Relaxed structures from a DFT study of these cases:
- isopropoxodimethylaluminium adsorbed on a full inhibitor layer of butanethiol (bound by BuSH → C4H9* + S* + ½ H2; 2.7 per nm²) on bare W(110)
- the reaction AlMe2(OiPr) → AlC4H10O* + CH3* (AlMe2(OiPr) = isopropoxodimethylaluminium) at a full inhibitor layer of butanethiol (bound by BuSH → C4H9* + S* + ½ H2; 2.7 per nm²) on bare W(110)
- the reaction AlMe2(OiPr) → AlMe(OiPr)* + Me* (AlMe2(OiPr) = isopropoxodimethylaluminium) at a full inhibitor layer of butanethiol (bound by BuSH → C4H9* + S* + ½ H2; 2.7 per nm²) on bare W(110)
- the reaction [S]* + AlMe2(OiPr) → Me* + [S]AlMe(OiPr)* (AlMe2(OiPr) = isopropoxodimethylaluminium) at a full inhibitor layer of butanethiol (bound by BuSH → C4H9* + S* + ½ H2; 2.7 per nm²) on bare W(110)
- isopropoxodimethylaluminium adsorbed on a full inhibitor layer of butanethiol (bound by BuSH → C4H9* + S* + ½ H2; 2.7 per nm²), less one molecule per cell, on bare W(110)
- the reaction AlMe2(OiPr) → AlC4H10O* + CH3* (AlMe2(OiPr) = isopropoxodimethylaluminium) at a full inhibitor layer of butanethiol (bound by BuSH → C4H9* + S* + ½ H2; 2.7 per nm²), less one molecule per cell, on bare W(110)

They can include metastable forms and reference structures, such as a clean host or a free molecule. Learned potentials proposed many of the starting structures, and made any amorphous part.

A slab (AlC21H49OS4W84), relaxed in r2SCAN+rVV10 with the first 42 atoms held:
160
Lattice="12.9382 0 0 -5.9863 11.47 0 0 0 27.5" pbc="T T F"
W 3.862 0.273 6
W 11.586 0.819 6
W 6.373 1.365 6
W 1.159 1.912 6
W 8.883 2.458 6
W 3.669 3.004 6
W -1.545 3.55 6
W 6.179 4.096 6
W 0.965 4.643 6
W 8.69 5.189 6
W 3.476 5.735 6
W -1.738 6.281 6
W 5.986 6.827 6
W 0.772 7.374 6
W 8.497 7.92 6
W 3.283 8.466 6
W -1.931 9.012 6
W 5.793 9.558 6
W 0.579 10.104 6
W -4.635 10.651 6
W 3.09 11.197 6
W 0 0 8.235
W 7.724 0.546 8.235
W 2.51 1.092 8.235
W 10.235 1.639 8.235
W 5.021 2.185 8.235
W -0.193 2.731 8.235
W 7.531 3.277 8.235
W 2.317 3.823 8.235
W 10.042 4.37 8.235
W 4.828 4.916 8.235
W -0.386 5.462 8.235
W 7.338 6.008 8.235
W 2.124 6.554 8.235
W -3.09 7.101 8.235
W 4.635 7.647 8.235
W -0.579 8.193 8.235
W 7.145 8.739 8.235
W 1.931 9.285 8.235
W -3.283 9.832 8.235
W 4.441 10.378 8.235
W -0.772 10.924 8.235
W -1.536 3.529 10.403
W 5.981 6.853 10.446
W 3.255 8.475 10.437
W 0.58 10.115 10.437
W 3.869 0.279 10.454
W 11.595 0.81 10.476
W 6.375 1.375 10.497
W 1.156 1.905 10.473
W 8.879 2.456 10.471
W 3.665 3 10.484
W 6.18 4.109 10.499
W 0.977 4.629 10.463
W 8.7 5.179 10.451
W 3.479 5.745 10.488
W -1.74 6.277 10.495
W 0.765 7.36 10.477
W 8.481 7.897 10.475
W -1.948 9 10.497
W 5.789 9.552 10.497
W -4.639 10.641 10.518
W 3.084 11.211 10.481
W -0.214 2.733 12.613
W 10.046 4.3 12.563
W 4.793 4.926 12.644
W -0.431 5.428 12.641
W 7.302 6.038 12.632
W 1.925 9.233 12.634
W -3.319 9.753 12.636
W 4.402 10.434 12.612
W 7.75 0.503 12.665
W 2.611 1.033 12.677
W 10.239 1.654 12.697
W 5.106 2.259 12.684
W 2.355 3.823 12.657
W 2.108 6.528 12.705
W 4.548 7.709 12.665
W -0.559 8.245 12.653
W -0.76 10.937 12.718
W -5.963 11.428 12.697
W 7.485 3.313 12.767
W -3.124 7.081 12.774
W 7.082 8.792 12.831
C -2.576 11.195 14.259
C 9.467 0.444 14.422
S 1.36 2.322 14.379
S 8.728 5.069 14.367
S -1.324 6.813 14.415
S 6.054 7.001 14.406
C 2.833 7.836 14.387
H 10.512 2.443 14.495
H 1.557 5.967 14.537
H -1.363 11.161 14.513
H 5.345 2.056 14.646
H 2.427 8.859 14.649
H -2.89 10.146 14.578
H 8.408 0.232 14.726
C 6.386 2.549 14.705
H 3.871 7.932 14.766
C 6.902 10.03 14.765
H 3.98 10.969 14.764
H 7.034 11.16 14.764
H 6.926 1.683 15.11
Al 0.074 9.739 15.068
H 5.859 9.917 15.089
H 3.153 0.303 15.154
C 9.985 1.656 15.179
C 2.088 6.784 15.186
H 9.135 2.247 15.533
H 5.897 4.536 15.472
H 3.632 5.375 15.665
H 1.208 7.242 15.654
H -4.124 9.533 15.713
C 6.214 3.557 15.845
H 11.871 0.92 15.878
O 1.548 10.132 15.929
H -1.049 3.44 16.043
C 7.753 9.561 15.954
C 2.873 5.96 16.196
H 7.481 8.521 16.165
H -2.173 8.931 16.194
C 11.018 1.469 16.279
H 7.189 3.721 16.317
H 1.421 4.358 16.313
H 4.213 3.065 16.457
C -1.21 9.322 16.521
C -1.466 2.812 16.836
C 5.218 3.079 16.901
H 3.407 6.635 16.873
C 1.942 5.048 16.982
H 3.963 10.359 17.015
H -5.062 11.428 17.022
H 10.586 0.856 17.075
H 3.462 8.67 17.063
H -1.397 10.204 17.147
H 5.449 2.043 17.171
H -0.781 8.557 17.179
C -5.393 10.398 17.215
H 10.636 3.356 17.283
C 1.843 10.084 17.313
H 8.162 0.742 17.43
H 6.473 10.458 17.436
H 1.187 5.63 17.517
C 3.289 9.652 17.503
H -0.697 2.682 17.599
H 2.492 4.453 17.712
H 6.513 0.241 17.834
H 1.193 9.347 17.808
H 5.022 4.994 17.899
C 1.58 11.446 17.937
C 5.239 3.952 18.147
H -3.579 9.754 18.214
C -4.65 9.827 18.415
H 6.224 3.927 18.618
H 7.93 8.821 18.648
H 3.55 9.604 18.562
H 4.507 3.622 18.888
H 1.835 11.454 18.999
H -4.786 10.446 19.304

A slab (AlC21H49OS4W84), relaxed in r2SCAN+rVV10 with the first 42 atoms held:
160
Lattice="12.9382 0 0 -5.9863 11.47 0 0 0 27.5" pbc="T T F"
W 3.862 0.273 6
W 11.586 0.819 6
W 6.373 1.365 6
W 1.159 1.912 6
W 8.883 2.458 6
W 3.669 3.004 6
W -1.545 3.55 6
W 6.179 4.096 6
W 0.965 4.643 6
W 8.69 5.189 6
W 3.476 5.735 6
W -1.738 6.281 6
W 5.986 6.827 6
W 0.772 7.374 6
W 8.497 7.92 6
W 3.283 8.466 6
W -1.931 9.012 6
W 5.793 9.558 6
W 0.579 10.104 6
W -4.635 10.651 6
W 3.09 11.197 6
W 0 0 8.235
W 7.724 0.546 8.235
W 2.51 1.092 8.235
W 10.235 1.639 8.235
W 5.021 2.185 8.235
W -0.193 2.731 8.235
W 7.531 3.277 8.235
W 2.317 3.823 8.235
W 10.042 4.37 8.235
W 4.828 4.916 8.235
W -0.386 5.462 8.235
W 7.338 6.008 8.235
W 2.124 6.554 8.235
W -3.09 7.101 8.235
W 4.635 7.647 8.235
W -0.579 8.193 8.235
W 7.145 8.739 8.235
W 1.931 9.285 8.235
W -3.283 9.832 8.235
W 4.441 10.378 8.235
W -0.772 10.924 8.235
W -1.539 3.532 10.401
W 5.981 6.853 10.449
W 3.256 8.472 10.441
W 0.583 10.112 10.437
W 3.873 0.277 10.45
W 11.595 0.812 10.478
W 6.377 1.374 10.496
W 1.155 1.906 10.469
W 8.879 2.457 10.472
W 3.663 2.999 10.484
W 6.18 4.108 10.499
W 0.975 4.629 10.463
W 8.698 5.18 10.452
W 3.477 5.742 10.489
W -1.742 6.278 10.495
W 0.766 7.357 10.477
W 8.482 7.898 10.476
W -1.946 9 10.495
W 5.79 9.554 10.5
W -4.638 10.644 10.518
W 3.086 11.209 10.48
W -0.225 2.741 12.607
W 10.042 4.301 12.566
W 4.786 4.911 12.634
W -0.434 5.431 12.641
W 7.291 6.043 12.64
W 1.928 9.23 12.636
W -3.312 9.76 12.638
W 4.402 10.432 12.611
W 7.754 0.5 12.659
W 2.619 1.034 12.668
W 10.234 1.655 12.701
W 5.106 2.249 12.685
W 2.345 3.81 12.658
W 2.114 6.525 12.707
W 4.56 7.698 12.672
W -0.558 8.244 12.651
W -0.754 10.933 12.716
W -5.957 11.446 12.704
W 7.48 3.319 12.768
W -3.123 7.085 12.769
W 7.092 8.809 12.818
C -2.562 11.198 14.254
C 9.456 0.437 14.43
S 1.319 2.258 14.373
S 8.727 5.076 14.367
S -1.325 6.817 14.419
S 6.113 7.086 14.422
C 2.835 7.828 14.39
H 10.518 2.425 14.511
H 1.56 5.956 14.534
H -1.353 11.158 14.514
H -2.902 10.164 14.596
H 8.396 0.223 14.729
H 5.34 2.064 14.651
C 6.375 2.568 14.705
H 2.428 8.847 14.661
C 6.875 10.067 14.745
H 3.877 7.916 14.765
H 3.973 10.964 14.767
H 6.86 11.197 14.776
H 3.174 0.34 15.126
H 6.926 1.713 15.119
Al -0.001 9.671 15.085
H 5.851 9.833 15.061
C 9.971 1.65 15.19
C 2.094 6.77 15.186
H 5.845 4.554 15.442
H 9.119 2.248 15.525
H 3.646 5.368 15.652
H 1.216 7.224 15.661
H 8.294 8.69 15.665
C 6.192 3.59 15.829
C 7.81 9.645 15.897
O 1.484 10.066 15.924
H 11.837 0.905 15.953
H -4.324 10.374 16.025
H -1.065 3.424 16.08
C 2.884 5.943 16.188
H -2.282 8.956 16.208
C 10.975 1.466 16.319
H 7.169 3.791 16.284
H 1.446 4.326 16.291
H 4.214 3.066 16.484
C -1.308 9.321 16.536
C 11.423 2.814 16.869
C 5.226 3.107 16.909
H 3.414 6.615 16.871
C 1.959 5.017 16.965
H 3.894 10.331 17.008
H 10.515 0.867 17.111
H 3.404 8.64 17.092
H 6.25 8.788 17.095
H -1.476 10.217 17.148
H 5.484 2.08 17.188
H -0.908 8.554 17.209
C 7.069 9.504 17.225
H 10.577 3.373 17.276
C 1.775 10.047 17.311
H 8.078 0.709 17.392
H 1.197 5.589 17.501
C 3.224 9.631 17.51
H 6.604 10.462 17.488
H -0.774 2.693 17.661
H 2.511 4.423 17.695
H 6.431 0.202 17.797
H 1.13 9.314 17.817
H 5.021 5.032 17.89
C 1.499 11.418 17.909
C 5.252 3.995 18.146
H 8.439 8.074 18.098
C 7.991 9.04 18.344
H -4.128 9.748 18.498
H 6.245 3.986 18.603
H 3.487 9.606 18.57
H 4.535 3.665 18.9
H 1.749 11.447 18.972
H 7.456 8.933 19.289

A slab (C16H36S4W84), relaxed in r2SCAN+rVV10 with the first 42 atoms held:
140
Lattice="12.9382 0 0 -5.9863 11.47 0 0 0 25" pbc="T T F"
W 3.862 0.273 6
W 11.586 0.819 6
W 6.373 1.365 6
W 1.159 1.912 6
W 8.883 2.458 6
W 3.669 3.004 6
W -1.545 3.55 6
W 6.179 4.096 6
W 0.965 4.643 6
W 8.69 5.189 6
W 3.476 5.735 6
W -1.738 6.281 6
W 5.986 6.827 6
W 0.772 7.374 6
W 8.497 7.92 6
W 3.283 8.466 6
W -1.931 9.012 6
W 5.793 9.558 6
W 0.579 10.104 6
W -4.635 10.651 6
W 3.09 11.197 6
W 0 0 8.235
W 7.724 0.546 8.235
W 2.51 1.092 8.235
W 10.235 1.639 8.235
W 5.021 2.185 8.235
W -0.193 2.731 8.235
W 7.531 3.277 8.235
W 2.317 3.823 8.235
W 10.042 4.37 8.235
W 4.828 4.916 8.235
W -0.386 5.462 8.235
W 7.338 6.008 8.235
W 2.124 6.554 8.235
W -3.09 7.101 8.235
W 4.635 7.647 8.235
W -0.579 8.193 8.235
W 7.145 8.739 8.235
W 1.931 9.285 8.235
W -3.283 9.832 8.235
W 4.441 10.378 8.235
W -0.772 10.924 8.235
W -1.536 3.538 10.415
W 0.574 10.112 10.444
W 3.864 0.259 10.468
W 11.587 0.822 10.474
W 6.371 1.367 10.463
W 1.165 1.906 10.481
W 8.882 2.452 10.478
W 3.672 2.991 10.49
W 6.188 4.114 10.488
W 0.976 4.637 10.464
W 8.704 5.193 10.469
W 3.475 5.751 10.497
W -1.741 6.28 10.491
W 5.969 6.834 10.467
W 0.77 7.369 10.483
W 8.485 7.916 10.48
W 3.268 8.471 10.46
W -1.943 9.004 10.49
W 5.783 9.557 10.472
W -4.63 10.659 10.497
W 3.09 11.202 10.472
W 7.783 0.524 12.647
W -0.198 2.742 12.625
W 10.047 4.314 12.602
W -0.432 5.453 12.64
W 7.137 8.75 12.634
W 1.916 9.242 12.606
W 4.454 10.405 12.632
W -0.779 10.929 12.622
W 2.585 1.086 12.707
W 10.276 1.627 12.697
W 5.076 2.193 12.657
W 7.526 3.23 12.654
W 2.351 3.87 12.651
W 4.793 4.855 12.666
W 7.34 6.057 12.695
W 2.096 6.559 12.716
W -3.116 7.101 12.712
W 4.627 7.698 12.723
W -0.589 8.265 12.652
W -3.335 9.788 12.738
W -5.947 11.448 12.669
C 9.467 0.353 14.389
C 4.443 0.941 14.411
S 1.397 2.461 14.407
S 8.507 4.663 14.393
S 5.654 6.263 14.431
S -1.396 6.838 14.419
C 2.72 7.921 14.437
C -5.065 9.958 14.418
H 3.353 0.728 14.628
H 10.608 2.28 14.6
H 1.617 5.949 14.568
H 2.241 8.931 14.646
H -1.098 11.375 14.607
H 8.371 0.23 14.663
H -2.804 9.772 14.689
H 3.939 10.836 14.701
H -5.624 10.899 14.705
H 3.75 8.054 14.829
H 7.185 9.148 14.781
C 10.055 1.48 15.227
C 1.978 6.852 15.218
C -3.794 9.887 15.267
H 4.486 2.813 15.49
C 4.896 1.804 15.61
H 5.987 1.903 15.582
H 1.018 7.255 15.554
H 9.244 2.076 15.655
H 11.887 0.535 15.789
H 8.841 7.816 15.752
H -3.649 10.84 15.784
H 3.587 5.638 15.959
C 11.072 1.075 16.282
H -0.867 2.994 16.334
C -3.815 8.737 16.274
C 2.725 6.174 16.359
H 1.427 4.444 16.458
H -1.189 10.584 16.586
H -2.803 8.576 16.655
H 10.597 0.371 16.975
H 3.363 1.169 16.985
C 4.457 1.24 16.966
C 11.617 2.283 17.03
H 3.115 6.951 17.026
C 1.817 5.219 17.123
H 7.145 9.173 17.07
C -0.906 11.361 17.301
H 0.186 11.425 17.291
C 8.167 9.019 17.425
H 10.82 2.804 17.566
H 0.964 5.746 17.558
H 4.728 1.967 17.738
H -0.558 1.992 17.754
H 2.358 4.723 17.93
H -4.469 9.914 17.976
H 8.148 8.183 18.126
H -1.211 11.018 18.291

A slab (AlC21H49OS4W84), relaxed in r2SCAN+rVV10 with the first 42 atoms held:
160
Lattice="12.9382 0 0 -5.9863 11.47 0 0 0 27.5" pbc="T T F"
W 3.862 0.273 6
W 11.586 0.819 6
W 6.373 1.365 6
W 1.159 1.912 6
W 8.883 2.458 6
W 3.669 3.004 6
W -1.545 3.55 6
W 6.179 4.096 6
W 0.965 4.643 6
W 8.69 5.189 6
W 3.476 5.735 6
W -1.738 6.281 6
W 5.986 6.827 6
W 0.772 7.374 6
W 8.497 7.92 6
W 3.283 8.466 6
W -1.931 9.012 6
W 5.793 9.558 6
W 0.579 10.104 6
W -4.635 10.651 6
W 3.09 11.197 6
W 0 0 8.235
W 7.724 0.546 8.235
W 2.51 1.092 8.235
W 10.235 1.639 8.235
W 5.021 2.185 8.235
W -0.193 2.731 8.235
W 7.531 3.277 8.235
W 2.317 3.823 8.235
W 10.042 4.37 8.235
W 4.828 4.916 8.235
W -0.386 5.462 8.235
W 7.338 6.008 8.235
W 2.124 6.554 8.235
W -3.09 7.101 8.235
W 4.635 7.647 8.235
W -0.579 8.193 8.235
W 7.145 8.739 8.235
W 1.931 9.285 8.235
W -3.283 9.832 8.235
W 4.441 10.378 8.235
W -0.772 10.924 8.235
W -1.539 3.54 10.441
W 8.703 5.185 10.45
W 3.257 8.467 10.436
W 0.569 10.112 10.439
W 3.884 0.276 10.479
W 11.587 0.817 10.463
W 6.37 1.358 10.467
W 1.17 1.909 10.476
W 8.885 2.449 10.466
W 3.689 3.012 10.497
W 6.172 4.095 10.513
W 0.974 4.642 10.467
W 3.471 5.754 10.483
W -1.739 6.284 10.478
W 5.966 6.825 10.485
W 0.765 7.371 10.478
W 8.469 7.917 10.495
W -1.945 9.014 10.485
W 5.792 9.547 10.475
W -4.636 10.648 10.481
W 3.09 11.197 10.459
W 7.79 0.51 12.619
W 2.533 1.116 12.614
W -0.205 2.73 12.635
W 7.551 3.207 12.626
W 2.334 3.876 12.627
W 10.04 4.337 12.608
W -0.425 5.45 12.642
W -0.593 8.26 12.649
W 1.903 9.243 12.593
W 4.442 10.399 12.61
W -0.772 10.953 12.64
W 10.28 1.618 12.686
W 4.832 4.85 12.691
W 7.43 5.962 12.719
W 2.109 6.566 12.727
W -3.096 7.113 12.656
W 4.57 7.701 12.673
W 7.122 8.7 12.679
W -3.341 9.846 12.746
W 6.964 11.429 12.654
W 5.07 2.191 12.863
C 9.486 0.32 14.365
S 1.467 2.404 14.385
S -1.433 6.814 14.406
S 6.126 7.119 14.401
C -5.007 10.082 14.421
S 8.412 4.552 14.535
C 2.673 7.931 14.457
H 8.405 0.177 14.644
H 10.628 2.237 14.604
H 1.626 5.945 14.604
H 2.18 8.94 14.637
H -1.05 11.05 14.61
C 5.014 0.722 14.699
C 4.98 3.572 14.725
H -2.753 9.825 14.657
H 3.971 10.795 14.654
H -5.529 11.051 14.676
H 4.854 4.686 14.796
H 3.694 8.074 14.849
H 7.241 9.313 14.827
H 4.023 0.914 15.129
C 10.083 1.422 15.221
H 5.939 3.38 15.241
C 1.945 6.865 15.247
C -3.727 9.999 15.25
H 6.967 1.424 15.353
H 4.164 3.2 15.351
H 0.972 7.232 15.584
H 9.283 1.996 15.695
H 0.744 10.348 15.679
H -3.53 10.964 15.727
H 11.9 0.418 15.753
C 6.092 0.924 15.784
H -4.119 7.96 15.781
H 3.722 5.945 15.979
C 11.111 0.989 16.254
H -0.73 2.852 16.281
C -3.769 8.87 16.281
H 1.863 4.299 16.368
C 2.759 6.268 16.384
C 0.546 11.094 16.46
H 5.707 1.6 16.558
Al 7.477 4.395 16.574
H -2.755 8.655 16.627
H -1.459 10.429 16.931
H 10.621 0.305 16.957
C 11.699 2.187 16.984
H 1.495 11.256 16.983
C 2.054 5.111 17.073
H 2.978 7.07 17.098
H 7.245 9.411 17.144
H 6.716 6.75 17.219
H 5.372 5.632 17.313
C -0.495 10.55 17.428
H 10.905 2.758 17.469
O 8.173 3.139 17.494
H 1.092 5.426 17.486
C 6.44 5.738 17.516
C -4.663 9.226 17.462
H -0.514 1.882 17.741
H -0.207 9.576 17.83
H 2.657 4.711 17.892
H -4.303 10.127 17.966
H 8.254 8.419 18.195
H -0.645 11.234 18.268
H 6.587 5.635 18.595
H 7.557 0.901 18.804
H 9.291 1.238 18.943
C 8.057 2.997 18.91
H 7.036 3.27 19.22
C 8.297 1.545 19.278
H 10.063 3.656 19.347
H 8.872 4.963 19.319
C 9.039 3.924 19.61
H 8.236 1.405 20.359
H 8.931 3.853 20.695

A slab (C17H39S3W84), relaxed in r2SCAN+rVV10 with the first 42 atoms held:
143
Lattice="12.9382 0 0 -5.9863 11.47 0 0 0 27.5" pbc="T T F"
W 3.862 0.273 6
W 11.586 0.819 6
W 6.373 1.365 6
W 1.159 1.912 6
W 8.883 2.458 6
W 3.669 3.004 6
W -1.545 3.55 6
W 6.179 4.096 6
W 0.965 4.643 6
W 8.69 5.189 6
W 3.476 5.735 6
W -1.738 6.281 6
W 5.986 6.827 6
W 0.772 7.374 6
W 8.497 7.92 6
W 3.283 8.466 6
W -1.931 9.012 6
W 5.793 9.558 6
W 0.579 10.104 6
W -4.635 10.651 6
W 3.09 11.197 6
W 0 0 8.235
W 7.724 0.546 8.235
W 2.51 1.092 8.235
W 10.235 1.639 8.235
W 5.021 2.185 8.235
W -0.193 2.731 8.235
W 7.531 3.277 8.235
W 2.317 3.823 8.235
W 10.042 4.37 8.235
W 4.828 4.916 8.235
W -0.386 5.462 8.235
W 7.338 6.008 8.235
W 2.124 6.554 8.235
W -3.09 7.101 8.235
W 4.635 7.647 8.235
W -0.579 8.193 8.235
W 7.145 8.739 8.235
W 1.931 9.285 8.235
W -3.283 9.832 8.235
W 4.441 10.378 8.235
W -0.772 10.924 8.235
W 8.713 5.184 10.434
W 3.267 8.466 10.448
W 0.567 10.109 10.443
W 3.88 0.273 10.482
W 11.579 0.824 10.47
W 6.364 1.351 10.467
W 1.167 1.906 10.48
W 8.878 2.451 10.475
W 3.689 3.011 10.498
W -1.549 3.543 10.458
W 6.169 4.083 10.506
W 0.977 4.641 10.46
W 3.484 5.756 10.492
W -1.737 6.289 10.472
W 5.978 6.816 10.478
W 0.766 7.372 10.483
W 8.476 7.929 10.482
W -1.942 9.011 10.49
W 5.791 9.547 10.478
W -4.64 10.648 10.483
W 3.089 11.197 10.465
W 7.786 0.509 12.615
W 2.527 1.111 12.621
W 7.572 3.262 12.599
W 2.344 3.884 12.615
W 10.029 4.339 12.605
W -0.394 5.44 12.625
W 7.403 5.955 12.629
W -3.135 7.086 12.648
W 1.899 9.238 12.6
W 4.439 10.419 12.622
W -0.776 10.938 12.644
W 10.271 1.646 12.723
W -0.2 2.726 12.653
W 4.852 4.871 12.727
W 2.103 6.558 12.732
W 4.555 7.713 12.69
W -0.607 8.241 12.66
W 7.097 8.696 12.671
W -3.348 9.836 12.748
W 6.95 11.425 12.656
W 5.077 2.182 12.846
C 9.463 0.342 14.392
S 1.493 2.432 14.388
S -1.496 6.683 14.384
S 6.113 6.901 14.385
C 2.711 7.927 14.447
C -5.027 10.053 14.408
H 1.69 5.933 14.641
H 2.223 8.935 14.642
H -0.97 11.03 14.618
H 8.381 0.198 14.66
C 5.035 0.707 14.693
H 10.634 2.234 14.657
C 4.967 3.544 14.697
H -2.771 9.83 14.66
H 3.947 10.815 14.671
H -5.563 11.014 14.675
H 4.656 4.628 14.763
H 3.741 8.075 14.827
H 7.222 9.27 14.798
H 4.035 0.862 15.117
C -3.755 9.97 15.249
C 10.061 1.433 15.266
H 6.969 1.454 15.346
H 4.163 3.087 15.28
H 5.9 3.521 15.263
C 1.99 6.867 15.26
H 1.014 7.24 15.584
H 9.258 2.025 15.714
H -4.105 7.909 15.713
H 11.848 0.397 15.804
C 6.088 0.975 15.788
H 0.858 10.432 15.848
H -3.577 10.927 15.75
H 3.771 5.977 16.064
C -3.794 8.813 16.247
C 11.066 0.972 16.311
H -0.76 2.825 16.38
C 2.793 6.308 16.427
H 5.678 1.7 16.499
H 1.906 4.334 16.45
H -2.784 8.614 16.616
C 0.529 11.198 16.564
H -1.455 10.372 16.834
H 10.561 0.283 16.998
C 11.678 2.14 17.069
C 2.072 5.17 17.134
H 2.987 7.133 17.122
H 7.185 9.286 17.067
H 1.398 11.442 17.186
C -4.731 9.104 17.411
C -0.581 10.628 17.436
H 1.097 5.494 17.505
H 10.911 2.704 17.606
H -0.521 1.799 17.796
H 2.651 4.801 17.982
H -0.263 9.721 17.954
H -4.404 9.985 17.968
H 8.174 8.261 18.103
H -0.9 11.354 18.188

A molecule (AlC4H10OS, net moment 1 μB), relaxed in r2SCAN+rVV10:
17
AlC4H10OS
S 0.532 1.718 -2.656
Al -0.367 1.605 -0.665
C -1.21 3.137 0.16
H -0.592 4.033 0.083
H -1.405 2.945 1.217
H -2.165 3.367 -0.319
C -0.546 -2.215 0.561
C 0.227 -1.16 -0.207
C 1.71 -1.189 0.116
O -0.31 0.115 0.122
H -0.433 -2.05 1.635
H -0.179 -3.215 0.321
H -1.608 -2.166 0.317
H 0.096 -1.339 -1.285
H 2.244 -0.425 -0.453
H 1.862 -0.999 1.181
H 2.144 -2.161 -0.128

A slab (AlC21H49OS4W84), relaxed in r2SCAN+rVV10 with the first 42 atoms held:
160
Lattice="12.9382 0 0 -5.9863 11.47 0 0 0 27.5" pbc="T T F"
W 3.862 0.273 6
W 11.586 0.819 6
W 6.373 1.365 6
W 1.159 1.912 6
W 8.883 2.458 6
W 3.669 3.004 6
W -1.545 3.55 6
W 6.179 4.096 6
W 0.965 4.643 6
W 8.69 5.189 6
W 3.476 5.735 6
W -1.738 6.281 6
W 5.986 6.827 6
W 0.772 7.374 6
W 8.497 7.92 6
W 3.283 8.466 6
W -1.931 9.012 6
W 5.793 9.558 6
W 0.579 10.104 6
W -4.635 10.651 6
W 3.09 11.197 6
W 0 0 8.235
W 7.724 0.546 8.235
W 2.51 1.092 8.235
W 10.235 1.639 8.235
W 5.021 2.185 8.235
W -0.193 2.731 8.235
W 7.531 3.277 8.235
W 2.317 3.823 8.235
W 10.042 4.37 8.235
W 4.828 4.916 8.235
W -0.386 5.462 8.235
W 7.338 6.008 8.235
W 2.124 6.554 8.235
W -3.09 7.101 8.235
W 4.635 7.647 8.235
W -0.579 8.193 8.235
W 7.145 8.739 8.235
W 1.931 9.285 8.235
W -3.283 9.832 8.235
W 4.441 10.378 8.235
W -0.772 10.924 8.235
W -1.541 3.539 10.441
W 3.256 8.466 10.439
W 0.572 10.111 10.438
W 3.878 0.277 10.478
W 11.586 0.818 10.465
W 6.369 1.359 10.47
W 1.173 1.908 10.482
W 8.886 2.45 10.47
W 3.691 3.007 10.506
W 6.175 4.1 10.506
W 0.976 4.639 10.466
W 8.704 5.185 10.451
W 3.468 5.753 10.482
W -1.74 6.282 10.476
W 5.964 6.824 10.483
W 0.764 7.37 10.477
W 8.469 7.918 10.489
W -1.946 9.012 10.482
W 5.789 9.549 10.475
W -4.635 10.652 10.484
W 3.089 11.197 10.463
W 7.784 0.505 12.641
W 2.545 1.115 12.641
W -0.204 2.732 12.636
W 7.554 3.205 12.614
W 2.345 3.875 12.64
W 10.039 4.343 12.62
W -0.422 5.45 12.634
W -0.599 8.253 12.644
W 1.903 9.243 12.597
W 4.437 10.402 12.616
W -0.78 10.947 12.619
W 10.275 1.621 12.69
W 4.826 4.823 12.697
W 7.419 5.975 12.705
W 2.11 6.561 12.726
W -3.097 7.117 12.658
W 4.57 7.7 12.676
W 7.119 8.707 12.673
W -3.356 9.822 12.745
W 6.964 11.427 12.651
W 5.08 2.179 12.853
C 9.487 0.341 14.384
S 1.447 2.43 14.393
S -1.439 6.796 14.404
S 6.149 7.164 14.401
C -5.025 10.07 14.418
S 8.381 4.571 14.521
C 2.678 7.92 14.454
H -1.191 11.031 14.523
H 10.59 2.292 14.572
H 1.627 5.937 14.607
H 2.177 8.926 14.637
H 8.396 0.219 14.667
C 4.763 0.703 14.657
H -2.786 9.785 14.677
H 3.965 10.819 14.681
H -5.537 11.047 14.668
C 5.157 3.694 14.815
H 5.443 4.763 14.846
H 3.699 8.073 14.844
H 7.212 9.314 14.823
H 3.702 0.799 14.942
H 6.012 2.991 14.896
C 10.091 1.46 15.213
C 1.966 6.847 15.251
C -3.757 9.976 15.261
H 4.332 3.479 15.491
H 1.002 7.213 15.615
H 11.996 0.591 15.662
H 9.292 2.022 15.704
H -0.342 9.453 15.678
H -3.561 10.941 15.737
H 6.631 0.935 15.757
H -4.085 7.925 15.807
H 3.737 5.863 15.923
C 5.559 0.849 15.965
C 11.175 1.07 16.204
H -0.838 3.024 16.269
Al 7.011 4.204 16.343
C -3.808 8.861 16.305
H 1.824 4.304 16.415
C 2.806 6.233 16.361
H 5.264 1.779 16.456
H 1.089 9.995 16.546
C 0.004 9.865 16.629
H -2.803 8.709 16.71
H 10.768 0.321 16.892
C 11.687 2.287 16.962
H 5.764 6.402 16.997
C -0.669 11.187 16.975
O 7.731 2.871 17.133
C 2.082 5.117 17.097
H 3.086 7.034 17.056
H 7.131 9.288 17.055
H -1.749 11.036 17.089
H -0.182 9.114 17.401
C -4.784 9.187 17.428
H 10.875 2.769 17.513
H 1.154 5.48 17.547
C 6.303 5.602 17.501
H 8.047 0.351 17.603
H -0.465 2.017 17.67
H 2.703 4.704 17.895
H -4.514 10.124 17.923
H 5.674 0.048 17.956
H 7.134 6.057 18.05
H 5.634 5.155 18.245
H 8.149 8.399 18.182
C 7.542 2.291 18.412
C 8.296 0.972 18.464
H 9.371 1.161 18.453
H 6.47 2.09 18.563
H 8.054 0.418 19.374
H 9.075 3.47 19.354
C 8.022 3.225 19.514
H 7.45 4.153 19.528
H 7.924 2.749 20.492
